Relaxed crystal structures

BaBiCuF7 (P4/nmm), relaxed in r2SCAN:
{"group": "P4/nmm", "origin": 2, "cell": {"a": 5.48, "c": 9.612}, "sites": [["Ba", "2a", 0.75, 0.25, 0], ["Bi", "2c", 0.25, 0.25, 0.3761], ["Cu", "2c", 0.25, 0.25, 0.7641], ["F", "2c", 0.25, 0.25, 0.9994], ["F", "4e", 0, 0, 0.5], ["F", "8j", 0.0061, 0.0061, 0.7854]]}

BaBiCuF7 (P21/c), relaxed in r2SCAN:
{"group": "P2_1/c", "cell": {"a": 5.577, "b": 11.169, "c": 9.161, "beta": 87.25}, "sites": [["Ba", "4e", 0.7404, 0.3312, 0.4714], ["Bi", "4e", 0.2617, 0.4296, 0.1411], ["Cu", "4e", 0.2011, 0.1356, 0.215], ["F", "4e", 0.0843, 0.0993, 0.4082], ["F", "4e", 0.253, 0.172, 0.0164], ["F", "4e", 0.438, 0.2648, 0.242], ["F", "4e", 0.9681, 0.016, 0.1577], ["F", "4e", 0.4883, 1.0022, 0.1929], ["F", "4e", 0.9492, 0.295, 0.2055], ["F", "4e", 0.5899, 0.1066, 0.4836]]}

BaBiCuF7 (P21/c), relaxed in r2SCAN:
{"group": "P2_1/c", "cell": {"a": 5.656, "b": 13.405, "c": 7.695, "beta": 88.71}, "sites": [["Bi", "4e", 0.7404, 0.2884, 0.4324], ["Ba", "4e", 0.2514, 0.4489, 0.2111], ["Cu", "4e", 0.2292, 0.1157, 0.2352], ["F", "4e", 0.0253, 0.2728, 0.2355], ["F", "4e", 0.4786, 0.1032, 0.3967], ["F", "4e", 0.4356, 0.1097, 0.0341], ["F", "4e", 0.2471, 0.9297, 0.2122], ["F", "4e", 0.9709, 0.0976, 0.078], ["F", "4e", 0.0078, 0.102, 0.4224], ["F", "4e", 0.5043, 0.2739, 0.2142]]}

BaBiCuF7 (P1), relaxed in r2SCAN:
{"group": "P1", "cell": {"a": 7.088, "b": 7.146, "c": 7.199, "alpha": 74.32, "beta": 64.35, "gamma": 62.4}, "sites": [["Ba", "1a", 0, 0, 0], ["Ba", "1a", 0.4728, 0.712, 0.344], ["Bi", "1a", 0.0891, 0.3504, 0.3996], ["Bi", "1a", 0.6784, 0.0089, 0.6031], ["Cu", "1a", 0.082, 0.5026, 0.8883], ["Cu", "1a", 0.5641, 0.5209, 0.8867], ["F", "1a", 0.018, 0.8667, 0.3883], ["F", "1a", 0.1919, 0.0319, 0.5749], ["F", "1a", 0.2249, 0.1807, 0.1365], ["F", "1a", 0.2456, 0.3494, 0.6531], ["F", "1a", 0.3109, 0.6125, 0.7916], ["F", "1a", 0.3654, 0.4613, 0.2175], ["F", "1a", 0.4439, 0.7999, 0.9593], ["F", "1a", 0.6179, 0.0205, 0.3147], ["F", "1a", 0.6899, 0.2461, 0.8137], ["F", "1a", 0.7237, 0.6688, 0.5792], ["F", "1a", 0.7699, 0.2928, 0.4099], ["F", "1a", 0.8288, 0.4278, 0.9723], ["F", "1a", 0.8748, 0.8249, 0.8071], ["F", "1a", 0.9484, 0.613, 0.1529]]}

BaBiCuF7 (P-1), relaxed in r2SCAN:
{"group": "P-1", "cell": {"a": 5.537, "b": 5.526, "c": 9.649, "alpha": 100.68, "beta": 87.78, "gamma": 91.99}, "sites": [["Ba", "2i", 0.2505, 0.7474, 0.0025], ["Bi", "2i", 0.7387, 0.8863, 0.3637], ["Cu", "2i", 0.2394, 0.3249, 0.2517], ["F", "2i", 0.0909, 0.1936, 0.4466], ["F", "2i", 0.59, 0.2186, 0.5065], ["F", "2i", 0.2626, 0.2665, 0.0006], ["F", "2i", 0.9797, 1.077, 0.1916], ["F", "2i", 0.5086, 0.5464, 0.2287], ["F", "2i", 0.4642, 1.063, 0.2207], ["F", "2i", 1.0214, 0.5738, 0.2339]]}

BaBiCuF7 (P21/c), relaxed in r2SCAN:
{"group": "P2_1/c", "cell": {"a": 6.479, "b": 11.708, "c": 8.537, "beta": 96.69}, "sites": [["Ba", "4e", 0.7526, 0.3671, 0.4446], ["Cu", "4e", 0.3752, 0.5115, 0.1467], ["Bi", "4e", 0.2132, 0.1838, 0.2662], ["F", "4e", 0.2494, 0.0299, 0.4471], ["F", "4e", 0.1592, 0.2164, 0.9929], ["F", "4e", 0.3848, 0.3628, 0.2319], ["F", "4e", 1.0219, 0.0351, 0.1652], ["F", "4e", 0.482, 1.0587, 0.1536], ["F", "4e", -0.1056, 0.2483, 0.219], ["F", "4e", 0.589, 0.1632, 0.417]]}

BaBiZnF7 (P21/c), relaxed in r2SCAN:
{"group": "P2_1/c", "cell": {"a": 5.699, "b": 11.492, "c": 9.046, "beta": 88.71}, "sites": [["Ba", "4e", 0.7721, 0.3321, 0.4669], ["Zn", "4e", 0.2264, 0.4621, 0.1514], ["Bi", "4e", 0.2632, 0.1411, 0.2656], ["F", "4e", -0.0828, 0.1009, 0.4368], ["F", "4e", 0.2943, 0.1515, 1.0201], ["F", "4e", 0.6074, 0.2263, 0.2348], ["F", "4e", 0.9771, 0.0181, 0.1668], ["F", "4e", 0.4936, 0.9856, 0.216], ["F", "4e", 0.069, 0.3129, 0.2138], ["F", "4e", 0.42, 0.1108, 0.4985]]}

BaBiCuF7 (Pna21), relaxed in r2SCAN:
{"group": "Pna2_1", "cell": {"a": 7.351, "b": 8.554, "c": 9.25}, "sites": [["Ba", "4a", 0.4903, 0.4056, 0.31], ["Bi", "4a", 0.4913, 0.1169, 0.6315], ["Cu", "4a", 0.7823, 0.2796, -0.0097], ["F", "4a", 0.5208, 0.3242, -0.0101], ["F", "4a", 0.8186, 0.3638, 0.1765], ["F", "4a", 0.764, 0.244, 0.7908], ["F", "4a", 0.8716, 0.5309, 0.9335], ["F", "4a", 0.6996, 0.0789, 0.1348], ["F", "4a", 0.3071, 0.1743, 0.461], ["F", "4a", 0.4924, 0.3778, 0.6024]]}

BaBiCuF7 (Pc), relaxed in r2SCAN:
{"group": "Pc", "cell": {"a": 8.676, "b": 7.575, "c": 12.819, "beta": 135.29}, "sites": [["Ba", "2a", 0, 0.2345, 0], ["Ba", "2a", 0.2989, 0.2406, 0.4843], ["Bi", "2a", 0.3733, 0.2901, 0.821], ["Bi", "2a", 0.6288, 0.2608, 0.3146], ["Cu", "2a", 0.8279, 0.4937, 0.1701], ["Cu", "2a", 0.846, 0.0127, 0.6689], ["F", "2a", 0.124, 0.2198, 0.5967], ["F", "2a", 0.2025, 0.0822, 0.83], ["F", "2a", 0.1282, 0.475, 0.7709], ["F", "2a", 0.3565, 0.5203, 0.6823], ["F", "2a", 0.3922, 0.2149, 0.3216], ["F", "2a", 0.3819, 0.1078, 0.1142], ["F", "2a", 0.5409, 0.4302, 0.0756], ["F", "2a", 0.5709, 0.2084, 0.7773], ["F", "2a", 0.7645, 0.0436, 0.4871], ["F", "2a", 0.7353, 0.5057, 0.9817], ["F", "2a", 0.745, 0.2328, 0.662], ["F", "2a", 0.8909, 0.0547, 0.3321], ["F", "2a", 0.9334, 0.4653, 0.3594], ["F", "2a", 0.922, 0.2183, 0.1673]]}

BaBiCuF7 (P1), relaxed in r2SCAN:
{"group": "P1", "cell": {"a": 6.959, "b": 7.054, "c": 7.394, "alpha": 80.19, "beta": 62.9, "gamma": 62.71}, "sites": [["Ba", "1a", 0, 0, 0], ["Bi", "1a", 0.5029, 0.6972, 0.2956], ["Bi", "1a", 0.121, 0.3213, 0.3397], ["Ba", "1a", 0.6584, 0.0152, 0.6196], ["Cu", "1a", 0.1101, 0.4913, 0.8461], ["Cu", "1a", 0.62, 0.4961, 0.833], ["F", "1a", 0.1308, 0.9113, 0.3359], ["F", "1a", 0.3824, -0.1249, 0.5669], ["F", "1a", 0.2477, 0.2262, -0.0415], ["F", "1a", 0.2651, 0.303, 0.5591], ["F", "1a", 0.4129, 0.5022, 0.7282], ["F", "1a", 0.371, 0.4619, 0.1766], ["F", "1a", 0.4532, 0.7807, 0.9391], ["F", "1a", 0.5467, -0.0103, 0.1828], ["F", "1a", 0.8358, 0.2136, 0.7226], ["F", "1a", 0.8491, 0.5925, 0.5517], ["F", "1a", 0.7755, 0.2971, 0.3358], ["F", "1a", 0.8194, 0.4517, 0.965], ["F", "1a", 0.961, 0.7723, 0.7826], ["F", "1a", 0.9232, 0.63, 0.1819]]}

BaBiCuF7 (Pc), relaxed in r2SCAN:
{"group": "Pc", "cell": {"a": 5.572, "b": 11.125, "c": 9.238, "beta": 87.47}, "sites": [["Ba", "2a", 0.7404, 0.0789, 0.4714], ["Bi", "2a", 0.2365, 0.1794, 0.14], ["Cu", "2a", 0.1981, 0.8886, 0.2234], ["F", "2a", 0.0716, 0.8599, 0.4141], ["F", "2a", 0.2566, 0.9281, 0.0282], ["F", "2a", 0.4204, 0.0214, 0.2549], ["F", "2a", 0.9754, 0.7651, 0.1659], ["F", "2a", 0.495, 0.7586, 0.1872], ["F", "2a", 0.931, 0.0497, 0.1987], ["F", "2a", 0.5756, 0.853, 0.467], ["Ba", "2a", 0.2515, 0.4135, 0.5213], ["Bi", "2a", 0.7073, 0.3229, 0.8583], ["Cu", "2a", 0.7808, 0.6146, 0.7782], ["F", "2a", 0.9043, 0.6758, 0.5945], ["F", "2a", 0.7379, 0.5643, 0.977], ["F", "2a", 0.4976, 0.472, 0.762], ["F", "2a", 0.0551, 0.7499, 0.849], ["F", "2a", 0.5377, 0.7357, 0.8039], ["F", "2a", 0.0037, 0.4832, 0.7654], ["F", "2a", 0.3879, 0.6429, 0.5113]]}

BaBiCuF7 (Pna21), relaxed in r2SCAN:
{"group": "Pna2_1", "cell": {"a": 9.271, "b": 11.258, "c": 5.476}, "sites": [["Ba", "4a", 0.4726, 0.33, 0.75], ["Bi", "4a", 0.1416, 0.4355, 0.2874], ["Cu", "4a", 0.2202, 0.1429, 0.2289], ["F", "4a", 0.4021, 0.0983, 0.0735], ["F", "4a", 0.0198, 0.1807, 0.2595], ["F", "4a", 0.2269, 0.2862, 0.5191], ["F", "4a", 0.1522, 0.0046, 0.9458], ["F", "4a", 0.2006, 0.0151, 0.4549], ["F", "4a", 0.2229, 0.2799, 1.0181], ["F", "4a", 0.4684, 0.1061, 0.5786]]}

BaBiCuF7 (P21/c), relaxed in r2SCAN:
{"group": "P2_1/n", "cell": {"a": 5.565, "b": 9.138, "c": 11.301, "beta": 88.67}, "sites": [["Ba", "4e", 0.746, 0.471, 0.3242], ["Bi", "4e", 0.2426, 0.1426, 0.4341], ["Cu", "4e", 0.2199, 0.2206, 0.133], ["F", "4e", 0.0812, 0.4055, 0.0819], ["F", "4e", 0.2636, 0.0224, 0.1767], ["F", "4e", 0.5291, 0.2087, 0.2958], ["F", "4e", 0.9169, 0.1547, 0.0111], ["F", "4e", 0.4358, 0.1984, 0.0025], ["F", "4e", 1.0241, 0.2349, 0.2721], ["F", "4e", 0.5774, 0.464, 0.1083]]}

BaBiCuF7 (P-1), relaxed in r2SCAN:
{"group": "P-1", "cell": {"a": 5.082, "b": 6.717, "c": 9.404, "alpha": 76.13, "beta": 73.62, "gamma": 87.03}, "sites": [["Cu", "1a", 0, 0, 0], ["Cu", "1e", 0.5, 0.5, 0], ["Ba", "2i", 0.3342, 0.9989, 0.3], ["Bi", "2i", 0.845, 0.4937, 0.3414], ["F", "2i", 0.2849, 0.461, 0.8739], ["F", "2i", 0.3225, 0.8482, -0.0096], ["F", "2i", 0.8849, 0.8889, 0.2122], ["F", "2i", 0.4011, 0.5989, 0.3915], ["F", "2i", 0.2122, 0.3695, 0.1713], ["F", "2i", 0.0803, 0.2535, 0.4915], ["F", "2i", 0.6796, 0.1914, 0.382]]}

BaBiCuF7 (P-1), relaxed in r2SCAN:
{"group": "P-1", "cell": {"a": 5.586, "b": 11.198, "c": 9.192, "alpha": 89.48, "beta": 87.64, "gamma": 92.14}, "sites": [["Ba", "2i", 0.7581, 0.3302, 0.467], ["Bi", "2i", 0.2608, 0.4317, 0.1395], ["Cu", "2i", 0.2043, 0.1372, 0.216], ["F", "2i", 0.0905, 0.1063, 0.4111], ["F", "2i", 0.255, 0.176, 0.0162], ["F", "2i", 0.4312, 0.2682, 0.2489], ["F", "2i", 0.9833, 0.0107, 0.1615], ["F", "2i", 0.502, 0.0112, 0.1894], ["F", "2i", 0.9442, 0.294, 0.2001], ["F", "2i", 0.5988, 0.1033, 0.4804], ["Ba", "2i", 0.7439, 0.1693, 0.9741], ["Bi", "2i", 0.2786, 0.0732, 0.6421], ["Cu", "2i", 0.2096, 0.3661, 0.7238], ["F", "2i", 0.073, 0.4076, 0.9099], ["F", "2i", 0.2777, 0.3343, 0.5264], ["F", "2i", 0.4978, 0.2213, 0.7314], ["F", "2i", 0.9208, 0.491, 0.6562], ["F", "2i", 0.434, 0.5003, 0.7134], ["F", "2i", 0.9978, 0.2246, 0.7202], ["F", "2i", 0.583, 0.3912, 0.9761]]}

BaLaCuF7 (P-1), relaxed in r2SCAN:
{"group": "P-1", "cell": {"a": 5.664, "b": 11.109, "c": 9.314, "alpha": 89.75, "beta": 87.86, "gamma": 93.08}, "sites": [["Ba", "2i", 0.7398, 0.3347, 0.4728], ["La", "2i", 0.2509, 0.4268, 0.1392], ["Cu", "2i", 0.2057, 0.1341, 0.2151], ["F", "2i", 0.0966, 0.0803, 0.404], ["F", "2i", 0.2428, 0.2007, 0.0249], ["F", "2i", 0.4285, 0.2615, 0.2617], ["F", "2i", 0.9831, 0.0118, 0.1527], ["F", "2i", 0.4996, 0.0114, 0.1745], ["F", "2i", 0.9292, 0.2878, 0.2124], ["F", "2i", 0.6102, 0.1054, 0.4792], ["Ba", "2i", 0.7318, 0.1697, 0.9779], ["La", "2i", 0.2679, 0.0737, 0.6418], ["Cu", "2i", 0.206, 0.3621, 0.7221], ["F", "2i", 0.0786, 0.4183, 0.9027], ["F", "2i", 0.2561, 0.3049, 0.5314], ["F", "2i", 0.5026, 0.2303, 0.7412], ["F", "2i", 0.9343, 0.4938, 0.6499], ["F", "2i", 0.4437, 0.4906, 0.695], ["F", "2i", 0.9887, 0.2223, 0.7336], ["F", "2i", 0.5953, 0.3939, 0.986]]}

BaLaCuF7 (P1), relaxed in r2SCAN:
{"group": "P1", "cell": {"a": 7.23, "b": 7.397, "c": 7.134, "alpha": 74.3, "beta": 60.97, "gamma": 60.19}, "sites": [["Ba", "1a", 0, 0, 0], ["Ba", "1a", 0.5233, 0.6895, 0.3033], ["La", "1a", 0.1587, 0.3144, 0.3492], ["La", "1a", 0.6721, 0.0283, 0.6255], ["Cu", "1a", 0.1091, 0.5091, 0.8453], ["Cu", "1a", 0.5932, 0.5252, 0.8432], ["F", "1a", 0.0509, 0.8407, 0.3723], ["F", "1a", 0.1898, 0.0162, 0.5642], ["F", "1a", 0.316, 0.1774, 0.0123], ["F", "1a", 0.2994, 0.338, 0.5963], ["F", "1a", 0.3283, 0.6167, 0.7318], ["F", "1a", 0.4324, 0.4625, 0.1449], ["F", "1a", 0.4577, 0.8094, 0.9001], ["F", "1a", 0.598, 0.0234, 0.3203], ["F", "1a", 0.725, 0.245, 0.781], ["F", "1a", 0.7864, 0.5995, 0.5586], ["F", "1a", 0.8211, 0.273, 0.3652], ["F", "1a", 0.8814, 0.4147, 0.9428], ["F", "1a", 0.8345, 0.8289, 0.8626], ["F", "1a", 0.9921, 0.5998, 0.1335]]}

BaBiCuF7 (P2/c), relaxed in r2SCAN:
{"group": "P2/c", "cell": {"a": 4.512, "b": 21.857, "c": 5.902, "beta": 91.94}, "sites": [["Ba", "2e", 0, 0.1324, 0.25], ["Ba", "2f", 0.5, 0.7532, 0.25], ["Bi", "2e", 0, 0.3216, 0.25], ["Bi", "2f", 0.5, 0.9425, 0.25], ["Cu", "2e", 0, 0.5851, 0.25], ["Cu", "2f", 0.5, 0.4646, 0.25], ["F", "2e", 0, 0.9058, 0.25], ["F", "2f", 0.5, 0.2843, 0.25], ["F", "4g", 0.0089, 0.2366, 0.0036], ["F", "4g", 0.2145, 0.3506, 0.606], ["F", "4g", 0.253, 0.4737, 0.6166], ["F", "4g", 0.2586, 0.4041, 0.1058], ["F", "4g", 0.2669, 0.0277, 0.4008], ["F", "4g", 0.4911, 0.1425, 0.9973]]}

BaBiCuF7 (P2/c), relaxed in r2SCAN:
{"group": "P2/c", "cell": {"a": 4.507, "b": 43.732, "c": 5.906, "beta": 91.96}, "sites": [["Bi", "2f", 0.5, 0.9713, 0.25], ["Ba", "2e", 0, 0.0662, 0.25], ["Ba", "2f", 0.5, 0.8767, 0.25], ["Bi", "2e", 0, 0.1608, 0.25], ["Bi", "2e", 0, 0.7818, 0.25], ["Ba", "2f", 0.5, 0.2557, 0.25], ["Ba", "2e", 0, 0.6871, 0.25], ["Bi", "2f", 0.5, 0.3502, 0.25], ["Cu", "2f", 0.5, 0.603, 0.25], ["Cu", "2e", 0, 0.4215, 0.25], ["Cu", "2e", 0, 0.5426, 0.25], ["Cu", "2f", 0.5, 0.4818, 0.25], ["F", "2e", 0, 0.9529, 0.25], ["F", "2f", 0.5, 0.1424, 0.25], ["F", "2f", 0.5, 0.7634, 0.25], ["F", "2e", 0, 0.3315, 0.25], ["F", "4g", 0.009, 0.1184, 0.0024], ["F", "4g", 0.491, 0.0711, 0.9976], ["F", "4g", 0.2667, 0.0139, 0.4007], ["F", "4g", 0.2333, 0.1756, 0.5992], ["F", "4g", 0.5088, 0.3077, 0.0035], ["F", "4g", 0.9911, 0.2607, 0.9972], ["F", "4g", 0.7668, 0.2034, 0.4008], ["F", "4g", 0.7144, 0.3648, 0.6059], ["F", "4g", 0.7586, 0.3914, 0.1055], ["F", "4g", 0.7531, 0.4264, 0.6176], ["F", "4g", 0.7537, 0.4524, 0.1178], ["F", "4g", 0.7402, 0.4872, 0.6195]]}

BaBiCuF7 (C2/m), relaxed in r2SCAN:
{"group": "C2/m", "cell": {"a": 9.564, "b": 12.101, "c": 5.852, "beta": 122.72}, "sites": [["Ba", "4g", 0, 0.3016, 0], ["Bi", "4i", 0.269, 0, 0.2662], ["Cu", "4h", 0, 0.1521, 0.5], ["F", "2a", 0, 0, 0], ["F", "2c", 0, 0, 0.5], ["F", "4h", 0, 0.3083, 0.5], ["F", "4i", 0.4944, 0, 0.7656], ["F", "8j", 0.1726, 0.1496, 0.4257], ["F", "8j", 0.214, 0.1351, 0.97]]}
